Relaxed structures from a DFT study of TiBr4 adsorbed on bare CoSi2(111), ending in a Si-Co-Si trilayer

They can include metastable forms and reference structures, such as a clean host or a free molecule. Learned potentials proposed many of the starting structures, and made any amorphous part.

A slab (Br4Co27Si54Ti), relaxed in r2SCAN+rVV10 with the first 27 atoms held:
86
Lattice="11.2586 0 0 -5.6293 9.7502 0 0 0 29" pbc="T T F"
Si 0 0 5
Si 3.753 0 5
Si 7.506 0 5
Si -1.876 3.25 5
Si 1.876 3.25 5
Si 5.629 3.25 5
Si -3.753 6.5 5
Si 0 6.5 5
Si 3.753 6.5 5
Co 0 2.167 5.766
Co 3.753 2.167 5.766
Co 7.506 2.167 5.766
Co -1.876 5.417 5.766
Co 1.876 5.417 5.766
Co 5.629 5.417 5.766
Co -3.753 8.667 5.766
Co 0 8.667 5.766
Co 3.753 8.667 5.766
Si 1.876 1.083 6.532
Si 5.629 1.083 6.532
Si 9.382 1.083 6.532
Si 0 4.333 6.532
Si 3.753 4.333 6.532
Si 7.506 4.333 6.532
Si -1.876 7.583 6.532
Si 1.876 7.583 6.532
Si 5.629 7.583 6.532
Si -0.019 2.18 8.047
Si 3.76 2.163 8.034
Si 7.512 2.169 8.025
Si -1.872 5.414 8.032
Si 1.855 5.425 8.047
Si 5.65 5.406 8.039
Si -3.734 8.654 8.039
Si 0.001 8.661 8.025
Si 3.745 8.671 8.048
Co 1.872 1.082 8.809
Co 5.647 1.074 8.819
Co 3.752 4.337 8.81
Co 5.641 7.576 8.83
Co 9.367 1.094 8.872
Co -0.02 4.343 8.905
Co 7.535 4.319 8.865
Co -1.849 7.565 8.865
Co 1.859 7.59 8.872
Si 1.883 3.245 9.615
Si 5.631 3.251 9.586
Si -3.743 6.493 9.631
Si 3.756 6.501 9.609
Si -1.877 9.749 9.585
Si 5.629 9.747 9.607
Si 7.504 0.001 9.677
Si -1.871 3.242 9.711
Si 0.008 6.498 9.706
Si 1.887 1.07 11.085
Si 5.594 1.105 11.067
Si 3.77 4.33 11.087
Si -1.873 7.579 11.149
Si 5.656 7.568 11.116
Si 9.362 1.07 11.155
Si 0 4.33 11.203
Si 7.512 4.329 11.15
Si 1.881 7.606 11.154
Co 3.745 0.003 11.874
Co 1.895 3.238 11.912
Co 5.624 3.254 11.877
Co -3.742 6.493 11.945
Co 3.758 6.516 11.899
Co 5.618 9.738 11.896
Co 7.496 0.005 12.128
Co 9.392 3.212 12.093
Co 0.037 6.51 12.082
Si 0.111 2.101 12.546
Si 7.392 2.168 12.547
Si -1.907 5.435 12.526
Si 1.987 5.352 12.543
Si -0.06 8.761 12.528
Si 3.76 2.162 12.561
Si 5.607 5.413 12.579
Si 3.798 8.643 12.588
Si -3.762 8.688 12.578
Ti 7.372 0.04 14.508
Br 8.752 2.584 14.545
Br 0.307 7.412 14.568
Br 3.601 8.777 15.619
Br 5.675 1.09 15.772

A slab (Br4Co27Si54Ti), relaxed in r2SCAN+rVV10 with the first 27 atoms held:
86
Lattice="11.2586 0 0 -5.6293 9.7502 0 0 0 29" pbc="T T F"
Si 0 0 5
Si 3.753 0 5
Si 7.506 0 5
Si -1.876 3.25 5
Si 1.876 3.25 5
Si 5.629 3.25 5
Si -3.753 6.5 5
Si 0 6.5 5
Si 3.753 6.5 5
Co 0 2.167 5.766
Co 3.753 2.167 5.766
Co 7.506 2.167 5.766
Co -1.876 5.417 5.766
Co 1.876 5.417 5.766
Co 5.629 5.417 5.766
Co -3.753 8.667 5.766
Co 0 8.667 5.766
Co 3.753 8.667 5.766
Si 1.876 1.083 6.532
Si 5.629 1.083 6.532
Si 9.382 1.083 6.532
Si 0 4.333 6.532
Si 3.753 4.333 6.532
Si 7.506 4.333 6.532
Si -1.876 7.583 6.532
Si 1.876 7.583 6.532
Si 5.629 7.583 6.532
Si 0.008 2.21 8.043
Si 3.758 2.175 8.027
Si 7.504 2.179 8.029
Si -1.866 5.41 8.035
Si 1.878 5.413 8.03
Si 5.619 5.382 8.043
Si -3.72 8.669 8.05
Si -0.004 8.677 8.029
Si 3.721 8.658 8.044
Co 5.632 1.092 8.817
Co 9.389 1.103 8.827
Co 7.514 4.326 8.836
Co 5.627 7.571 8.797
Co 1.883 1.12 8.861
Co 3.733 4.311 8.865
Co 0.019 4.356 8.915
Co -1.844 7.567 8.877
Co 1.839 7.572 8.866
Si 0.003 0 9.447
Si 3.766 0.005 9.576
Si 7.501 0.01 9.567
Si -1.875 3.257 9.641
Si 5.633 3.258 9.632
Si 3.746 6.489 9.574
Si 7.506 6.49 9.577
Si 1.877 3.254 9.709
Si 0.001 6.502 9.716
Si 5.646 1.141 11.082
Si 9.355 1.124 11.117
Si 3.748 4.303 11.147
Si 7.517 4.3 11.114
Si 5.623 7.532 11.079
Si 1.833 7.614 11.144
Si 1.9 1.115 11.156
Si 0.013 4.375 11.162
Si -1.832 7.556 11.172
Co 5.622 9.704 11.685
Co 7.502 0.033 11.847
Co -1.869 9.749 11.85
Co 3.746 6.515 11.851
Co 7.484 6.499 11.858
Co -1.827 3.261 11.984
Co 5.633 3.278 11.951
Co 1.84 3.243 12.131
Co 0.013 6.44 12.249
Si -3.758 8.653 12.419
Si 3.741 8.666 12.436
Si 3.838 2.103 12.544
Si 1.982 5.479 12.525
Si 0.008 8.789 12.515
Si -0.029 1.968 12.554
Si 7.502 2.175 12.58
Si -2.059 5.429 12.62
Si 5.62 5.444 12.557
Ti -0.325 4.168 13.89
Br 0.079 7.57 14.489
Br 2.194 4.181 14.58
Br -0.143 1.583 14.882
Br -1.447 4.698 15.946

A slab (Br4Co27Si54Ti), relaxed in r2SCAN+rVV10 with the first 27 atoms held:
86
Lattice="11.2586 0 0 -5.6293 9.7502 0 0 0 29" pbc="T T F"
Si 0 0 5
Si 3.753 0 5
Si 7.506 0 5
Si -1.876 3.25 5
Si 1.876 3.25 5
Si 5.629 3.25 5
Si -3.753 6.5 5
Si 0 6.5 5
Si 3.753 6.5 5
Co 0 2.167 5.766
Co 3.753 2.167 5.766
Co 7.506 2.167 5.766
Co -1.876 5.417 5.766
Co 1.876 5.417 5.766
Co 5.629 5.417 5.766
Co -3.753 8.667 5.766
Co 0 8.667 5.766
Co 3.753 8.667 5.766
Si 1.876 1.083 6.532
Si 5.629 1.083 6.532
Si 9.382 1.083 6.532
Si 0 4.333 6.532
Si 3.753 4.333 6.532
Si 7.506 4.333 6.532
Si -1.876 7.583 6.532
Si 1.876 7.583 6.532
Si 5.629 7.583 6.532
Si -0.008 2.196 8.043
Si 3.746 2.177 8.038
Si 7.524 2.17 8.031
Si -1.869 5.403 8.041
Si 1.875 5.409 8.028
Si 5.62 5.405 8.041
Si -3.748 8.661 8.047
Si 0.011 8.658 8.033
Si 3.746 8.657 8.042
Co 5.646 1.085 8.819
Co 9.389 1.083 8.822
Co 7.508 4.328 8.834
Co 1.862 7.563 8.848
Co 5.636 7.577 8.829
Co 1.863 1.099 8.857
Co 3.735 4.323 8.862
Co 0.012 4.354 8.887
Co -1.853 7.569 8.875
Si 3.765 0.013 9.491
Si -1.873 3.248 9.632
Si 5.631 3.256 9.622
Si 3.755 6.497 9.609
Si 7.506 6.488 9.628
Si 1.886 9.742 9.596
Si 5.618 9.742 9.628
Si 1.866 3.254 9.695
Si 0.013 6.496 9.715
Si 5.658 1.096 11.098
Si 9.363 1.07 11.104
Si 3.749 4.33 11.144
Si 7.493 4.311 11.12
Si 1.886 7.595 11.123
Si 5.627 7.559 11.115
Si 1.831 1.101 11.151
Si 0.011 4.362 11.19
Si -1.843 7.521 11.178
Co -1.894 9.733 11.734
Co 5.625 3.243 11.932
Co -1.878 3.257 11.918
Co -3.737 6.473 11.925
Co 3.75 6.493 11.897
Co 1.861 9.748 11.892
Co 5.613 9.73 11.935
Co 1.856 3.231 12.05
Co 0.018 6.509 12.233
Si 3.799 2.112 12.434
Si -3.785 8.63 12.497
Si -0.01 8.728 12.538
Si -0.104 2.103 12.557
Si 7.515 2.159 12.599
Si -1.914 5.38 12.641
Si 5.633 5.423 12.589
Si 1.935 5.48 12.633
Si 3.732 8.662 12.574
Br 1.905 3.869 14.45
Ti 0.039 6.719 14.622
Br -1.009 8.902 14.974
Br -1.45 5.236 15.721
Br 2.084 7.202 15.703

A slab (Br4Co27Si54Ti), relaxed in r2SCAN+rVV10 with the first 27 atoms held:
86
Lattice="11.2586 0 0 -5.6293 9.7502 0 0 0 29" pbc="T T F"
Si 0 0 5
Si 3.753 0 5
Si 7.506 0 5
Si -1.876 3.25 5
Si 1.876 3.25 5
Si 5.629 3.25 5
Si -3.753 6.5 5
Si 0 6.5 5
Si 3.753 6.5 5
Co 0 2.167 5.766
Co 3.753 2.167 5.766
Co 7.506 2.167 5.766
Co -1.876 5.417 5.766
Co 1.876 5.417 5.766
Co 5.629 5.417 5.766
Co -3.753 8.667 5.766
Co 0 8.667 5.766
Co 3.753 8.667 5.766
Si 1.876 1.083 6.532
Si 5.629 1.083 6.532
Si 9.382 1.083 6.532
Si 0 4.333 6.532
Si 3.753 4.333 6.532
Si 7.506 4.333 6.532
Si -1.876 7.583 6.532
Si 1.876 7.583 6.532
Si 5.629 7.583 6.532
Si -0.001 2.171 8.038
Si 3.765 2.205 8.043
Si 7.506 2.176 8.031
Si -1.887 5.397 8.039
Si 1.878 5.416 8.038
Si 5.642 5.412 8.025
Si -3.771 8.642 8.049
Si 3.756 8.664 8.036
Si 0.021 8.658 8.05
Co 1.89 1.092 8.811
Co 5.629 1.1 8.835
Co 9.383 1.086 8.829
Co 0.001 4.329 8.84
Co 7.5 4.322 8.847
Co -1.873 7.567 8.822
Co 3.765 4.372 8.872
Co 1.906 7.568 8.892
Co 5.604 7.559 8.881
Si 0.002 0 9.54
Si -1.874 9.748 9.507
Si 7.511 0.009 9.554
Si -1.88 3.257 9.632
Si 1.88 3.252 9.571
Si 0.004 6.486 9.573
Si 7.506 6.483 9.61
Si 5.629 3.253 9.651
Si 3.755 6.502 9.715
Si 1.878 1.068 11.1
Si 5.638 1.106 11.128
Si 9.382 1.142 11.106
Si 0.003 4.292 11.131
Si 7.49 4.295 11.127
Si 3.762 4.379 11.117
Si -1.879 7.517 11.104
Si 1.916 7.548 11.194
Si 5.599 7.535 11.175
Co 7.511 0.009 11.824
Co -5.624 9.745 11.803
Co -1.869 9.688 11.763
Co 1.931 3.23 11.853
Co 0.006 6.478 11.855
Co 7.51 6.484 11.901
Co 5.559 3.25 11.999
Co -1.879 3.259 11.951
Co 3.74 6.413 12.25
Si 0.007 8.648 12.437
Si 3.728 2.019 12.522
Si -0.001 2.142 12.51
Si -3.757 8.646 12.453
Si 3.762 8.764 12.45
Si 7.493 2.169 12.568
Si 1.755 5.343 12.616
Si -1.891 5.418 12.566
Si 5.788 5.392 12.644
Ti 3.918 4.225 13.936
Br 3.772 7.665 14.462
Br 3.558 1.753 14.883
Br 1.565 4.91 14.976
Br 5.198 4.72 15.911

A slab (Br4Co27Si54Ti), relaxed in rev-vdW-DF2 with the first 27 atoms held:
86
Lattice="11.3464 0 0 -5.6732 9.8263 0 0 0 29.2262" pbc="T T F"
Si 0 0 5.039
Si 3.782 0 5.039
Si 7.564 0 5.039
Si -1.891 3.275 5.039
Si 1.891 3.275 5.039
Si 5.673 3.275 5.039
Si -3.782 6.551 5.039
Si 0 6.551 5.039
Si 3.782 6.551 5.039
Co 0 2.184 5.811
Co 3.782 2.184 5.811
Co 7.565 2.184 5.811
Co -1.891 5.459 5.811
Co 1.891 5.459 5.811
Co 5.673 5.459 5.811
Co -3.782 8.735 5.811
Co 0 8.735 5.811
Co 3.782 8.735 5.811
Si 1.891 1.091 6.583
Si 5.673 1.091 6.583
Si 9.455 1.091 6.583
Si 0 4.367 6.583
Si 3.782 4.367 6.583
Si 7.564 4.367 6.583
Si -1.891 7.642 6.583
Si 1.891 7.642 6.583
Si 5.673 7.642 6.583
Si -0.023 2.161 8.108
Si 3.801 2.176 8.105
Si 7.569 2.181 8.091
Si -1.892 5.446 8.102
Si 5.687 5.449 8.104
Si 1.889 5.469 8.113
Si -3.788 8.742 8.093
Si 0.001 8.736 8.094
Si 3.79 8.744 8.1
Co 1.894 1.095 8.896
Co 5.703 1.078 8.925
Co -0.006 4.343 8.922
Co 7.583 4.349 8.933
Co 3.785 4.367 8.901
Co -1.898 7.646 8.887
Co 5.677 7.64 8.901
Co 1.897 7.671 8.938
Co 9.428 1.086 8.969
Si -0.006 6.548 9.635
Si 0.003 -0.001 9.704
Si 3.787 0.003 9.691
Si 1.901 3.269 9.719
Si 5.676 3.269 9.704
Si 3.788 6.549 9.711
Si 7.565 6.541 9.706
Si 7.564 0.003 9.81
Si 9.461 3.261 9.784
Si 1.914 1.078 11.201
Si 5.672 1.063 11.228
Si 0.005 4.334 11.236
Si 3.804 4.363 11.212
Si 7.577 4.355 11.239
Si -1.912 7.648 11.179
Si 5.7 7.628 11.205
Si 9.416 1.081 11.301
Si 1.911 7.682 11.259
Co 0.015 6.546 11.909
Co 1.913 3.275 12.042
Co 5.685 3.258 12.008
Co 7.564 6.54 12.029
Co 3.796 6.562 12.021
Co -1.887 9.806 12.007
Co 5.666 9.813 12
Co -1.866 3.273 12.142
Co 1.883 9.817 12.375
Si -1.869 5.551 12.624
Si 0.096 2.128 12.675
Si 3.79 2.168 12.716
Si 1.92 5.461 12.663
Si 5.662 5.451 12.72
Si -3.785 8.736 12.725
Si -0.056 8.693 12.696
Si 7.478 2.187 12.793
Si 3.834 8.7 12.767
Br 8.899 3.148 14.567
Ti 1.773 9.623 14.809
Br 0.804 7.532 15.426
Br 5.973 1.351 15.808
Br 3.958 9.486 15.757

A slab (Br4Co27Si54Ti), relaxed in vdW-DF2 with the first 27 atoms held:
86
Lattice="11.6053 0 0 -5.8027 10.0505 0 0 0 29.8932" pbc="T T F"
Si 0 0 5.154
Si 3.869 0 5.154
Si 7.737 0 5.154
Si -1.934 3.35 5.154
Si 1.934 3.35 5.154
Si 5.802 3.35 5.154
Si -3.869 6.7 5.154
Si 0 6.7 5.154
Si 3.869 6.7 5.154
Co 0 2.234 5.944
Co 3.869 2.234 5.944
Co 7.737 2.234 5.944
Co -1.934 5.584 5.944
Co 1.934 5.584 5.944
Co 5.802 5.584 5.944
Co -3.869 8.934 5.944
Co 0 8.934 5.944
Co 3.869 8.934 5.944
Si 1.934 1.116 6.733
Si 5.802 1.116 6.733
Si 9.671 1.116 6.733
Si 0 4.466 6.733
Si 3.869 4.466 6.733
Si 7.737 4.466 6.733
Si -1.934 7.817 6.733
Si 1.934 7.817 6.733
Si 5.802 7.817 6.733
Si -0.012 2.184 8.292
Si 3.879 2.226 8.29
Si 7.736 2.224 8.28
Si -1.921 5.576 8.29
Si 1.97 5.618 8.292
Si 5.796 5.589 8.278
Si -3.876 8.936 8.277
Si 0.007 8.937 8.28
Si 3.894 8.918 8.266
Co 1.932 1.107 9.115
Co 5.823 1.104 9.136
Co 0.039 4.444 9.103
Co 3.874 4.473 9.114
Co 7.736 4.465 9.112
Co -1.933 7.817 9.112
Co 5.813 7.81 9.12
Co 9.648 1.076 9.164
Co 1.957 7.857 9.163
Si -1.926 3.342 9.789
Si 0.011 6.697 9.794
Si 1.966 3.331 9.947
Si 5.806 3.348 9.919
Si -3.869 6.7 9.938
Si -1.931 10.048 9.922
Si 3.886 6.699 9.97
Si -5.793 10.035 9.97
Si 7.727 0.005 10.062
Si 1.953 1.077 11.484
Si 5.805 1.112 11.501
Si 0.073 4.425 11.495
Si 3.91 4.469 11.483
Si 7.747 4.489 11.485
Si -1.949 7.794 11.483
Si 5.843 7.792 11.481
Si 9.629 1.043 11.561
Si 1.975 7.887 11.56
Co -1.896 3.322 12.091
Co 0.042 6.681 12.1
Co 1.984 3.32 12.314
Co 5.846 3.344 12.271
Co -3.858 6.692 12.318
Co 3.889 6.726 12.334
Co -1.91 10.011 12.275
Co 5.789 10.017 12.334
Co 7.701 0.018 12.703
Si -1.91 5.569 12.857
Si 0.064 2.195 12.956
Si 3.905 2.21 13.019
Si 7.771 2.292 13.017
Si 1.997 5.546 12.959
Si -0.036 8.872 13.02
Si 5.799 5.571 13.062
Si -3.861 8.939 13.064
Si 3.886 8.921 13.114
Ti 7.474 0.149 15.191
Br 8.712 2.563 15.389
Br 0.227 7.929 15.416
Br 5.508 1.296 16.128
Br 3.513 9.165 16.427

A slab (Br4Co27Si54Ti), relaxed in rev-vdW-DF2 with the first 27 atoms held:
86
Lattice="11.3464 0 0 -5.6732 9.8263 0 0 0 29.2262" pbc="T T F"
Si 0 0 5.039
Si 3.782 0 5.039
Si 7.564 0 5.039
Si -1.891 3.275 5.039
Si 1.891 3.275 5.039
Si 5.673 3.275 5.039
Si -3.782 6.551 5.039
Si 0 6.551 5.039
Si 3.782 6.551 5.039
Co 0 2.184 5.811
Co 3.782 2.184 5.811
Co 7.565 2.184 5.811
Co -1.891 5.459 5.811
Co 1.891 5.459 5.811
Co 5.673 5.459 5.811
Co -3.782 8.735 5.811
Co 0 8.735 5.811
Co 3.782 8.735 5.811
Si 1.891 1.091 6.583
Si 5.673 1.091 6.583
Si 9.455 1.091 6.583
Si 0 4.367 6.583
Si 3.782 4.367 6.583
Si 7.564 4.367 6.583
Si -1.891 7.642 6.583
Si 1.891 7.642 6.583
Si 5.673 7.642 6.583
Si -0.001 2.188 8.1
Si 3.794 2.225 8.107
Si 7.565 2.192 8.093
Si -1.902 5.437 8.101
Si 1.892 5.46 8.103
Si 5.687 5.455 8.088
Si -3.8 8.707 8.113
Si 0.022 8.724 8.114
Si 3.786 8.733 8.1
Co 1.906 1.1 8.879
Co 5.672 1.109 8.903
Co 9.457 1.097 8.898
Co 0 4.362 8.91
Co 3.796 4.411 8.945
Co 7.558 4.354 8.919
Co -1.886 7.621 8.89
Co 1.922 7.629 8.963
Co 5.649 7.618 8.957
Si 0.003 0 9.631
Si 7.57 0.01 9.645
Si -1.887 9.82 9.586
Si -1.894 3.284 9.715
Si 1.895 3.276 9.652
Si 5.674 3.276 9.736
Si 0.007 6.536 9.667
Si 7.567 6.533 9.697
Si 3.783 6.557 9.806
Si 1.892 1.069 11.189
Si 5.687 1.108 11.215
Si 9.458 1.155 11.191
Si 0.007 4.321 11.221
Si 7.544 4.321 11.223
Si 3.792 4.416 11.209
Si -1.888 7.568 11.194
Si 1.936 7.61 11.286
Si 5.636 7.591 11.275
Co 7.573 0.011 11.933
Co -5.669 9.82 11.914
Co -1.879 9.756 11.856
Co 1.95 3.247 11.95
Co 0.014 6.526 11.967
Co 7.569 6.529 12.006
Co -1.894 3.288 12.053
Co 5.596 3.268 12.101
Co 3.763 6.456 12.355
Si 3.756 2.018 12.648
Si -3.782 8.713 12.594
Si 0.01 8.713 12.59
Si 3.79 8.837 12.586
Si -0.002 2.159 12.651
Si 7.552 2.183 12.708
Si 1.766 5.376 12.746
Si -1.897 5.464 12.707
Si 5.833 5.433 12.776
Ti 3.95 4.237 14.044
Br 3.799 7.675 14.598
Br 3.592 1.756 15.034
Br 1.609 4.899 15.135
Br 5.299 4.71 15.991

A slab (Br4Co27Si54Ti), relaxed in vdW-DF2 with the first 27 atoms held:
86
Lattice="11.6053 0 0 -5.8027 10.0505 0 0 0 29.8932" pbc="T T F"
Si 0 0 5.154
Si 3.869 0 5.154
Si 7.737 0 5.154
Si -1.934 3.35 5.154
Si 1.934 3.35 5.154
Si 5.802 3.35 5.154
Si -3.869 6.7 5.154
Si 0 6.7 5.154
Si 3.869 6.7 5.154
Co 0 2.234 5.944
Co 3.869 2.234 5.944
Co 7.737 2.234 5.944
Co -1.934 5.584 5.944
Co 1.934 5.584 5.944
Co 5.802 5.584 5.944
Co -3.869 8.934 5.944
Co 0 8.934 5.944
Co 3.869 8.934 5.944
Si 1.934 1.116 6.733
Si 5.802 1.116 6.733
Si 9.671 1.116 6.733
Si 0 4.466 6.733
Si 3.869 4.466 6.733
Si 7.737 4.466 6.733
Si -1.934 7.817 6.733
Si 1.934 7.817 6.733
Si 5.802 7.817 6.733
Si 0.015 2.231 8.284
Si 3.876 2.237 8.274
Si 7.737 2.241 8.281
Si -1.94 5.567 8.289
Si 1.941 5.568 8.3
Si 5.818 5.574 8.278
Si -3.865 8.929 8.288
Si -0.002 8.941 8.298
Si 3.88 8.933 8.302
Co 1.959 1.122 9.106
Co 5.797 1.134 9.125
Co 9.683 1.128 9.126
Co 0.006 4.453 9.125
Co 3.887 4.455 9.078
Co 7.736 4.456 9.138
Co -1.934 7.811 9.098
Co 5.812 7.805 9.137
Co 1.94 7.813 9.151
Si 0.011 0.003 9.831
Si 7.746 0.018 9.822
Si 1.944 3.345 9.914
Si -3.85 6.688 9.936
Si -0.01 6.685 9.875
Si 3.876 6.689 9.915
Si -1.928 10.043 9.892
Si 5.811 3.346 9.967
Si -1.935 3.354 9.953
Si 3.896 4.438 11.375
Si 1.947 1.122 11.48
Si 9.686 1.121 11.522
Si 5.805 1.15 11.502
Si -0.001 4.423 11.502
Si 7.72 4.433 11.506
Si -1.934 7.79 11.462
Si 5.8 7.761 11.526
Si 1.978 7.769 11.572
Co 1.93 10.039 12.144
Co 0.002 6.676 12.223
Co -5.778 10.025 12.153
Co -1.925 10.036 12.244
Co 9.666 3.334 12.327
Co 1.999 3.361 12.286
Co 3.878 6.579 12.291
Co -3.842 6.681 12.3
Co 5.724 3.364 12.399
Si -0.018 8.909 12.916
Si 3.879 8.907 12.94
Si 3.845 2.147 13.03
Si 0.021 2.227 12.967
Si 7.709 2.241 12.991
Si -1.931 5.575 13.009
Si 1.883 5.576 13.002
Si -3.847 8.906 12.95
Si 5.894 5.626 13.051
Ti 4.067 4.528 14.543
Br 3.848 9.176 15.256
Br 3.779 2.1 15.599
Br 1.851 5.598 15.557
Br 5.465 5.296 16.392
